Relaxed crystal structures

K6SrCl8 (Fm-3m), relaxed in HSE06:
{"group": "Fm-3m", "cell": {"a": 12.712}, "sites": [["K", "24d", 0, 0.25, 0.25], ["Sr", "4a", 0, 0, 0], ["Cl", "8c", 0.25, 0.25, 0.25], ["Cl", "24e", 0.227, 0, 0]]}

Li6ZnCl8 (Fm-3m), relaxed in HSE06:
{"group": "Fm-3m", "cell": {"a": 10.262}, "sites": [["Li", "24d", 0, 0.25, 0.25], ["Zn", "4a", 0, 0, 0], ["Cl", "8c", 0.25, 0.25, 0.25], ["Cl", "24e", 0.24, 0, 0]]}

Na6CdCl8 (Fm-3m), relaxed in HSE06:
{"group": "Fm-3m", "cell": {"a": 11.319}, "sites": [["Na", "24d", 0, 0.25, 0.25], ["Cd", "4a", 0, 0, 0], ["Cl", "8c", 0.25, 0.25, 0.25], ["Cl", "24e", 0.2339, 0, 0]]}

Tl6ZnCl8 (Fm-3m), relaxed in HSE06:
{"group": "Fm-3m", "cell": {"a": 12.777}, "sites": [["Tl", "24d", 0, 0.25, 0.25], ["Zn", "4a", 0, 0, 0], ["Cl", "8c", 0.25, 0.25, 0.25], ["Cl", "24e", 0.1977, 0, 0]]}

Li6MgBr8 (Fm-3m), relaxed in HSE06:
{"group": "Fm-3m", "cell": {"a": 11.005}, "sites": [["Li", "24d", 0, 0.25, 0.25], ["Mg", "4a", 0, 0, 0], ["Br", "8c", 0.25, 0.25, 0.25], ["Br", "24e", 0.2422, 0, 0]]}

Na6MgCl8 (Fm-3m), relaxed in HSE06:
{"group": "Fm-3m", "cell": {"a": 11.242}, "sites": [["Na", "24d", 0, 0.25, 0.25], ["Mg", "4a", 0, 0, 0], ["Cl", "8c", 0.25, 0.25, 0.25], ["Cl", "24e", 0.2251, 0, 0]]}

Sr6SnO8 (Fm-3m), relaxed in HSE06:
{"group": "Fm-3m", "cell": {"a": 10.12}, "sites": [["Sr", "24d", 0, 0.25, 0.25], ["Sn", "4a", 0, 0, 0], ["O", "8c", 0.25, 0.25, 0.25], ["O", "24e", 0.2101, 0, 0]]}
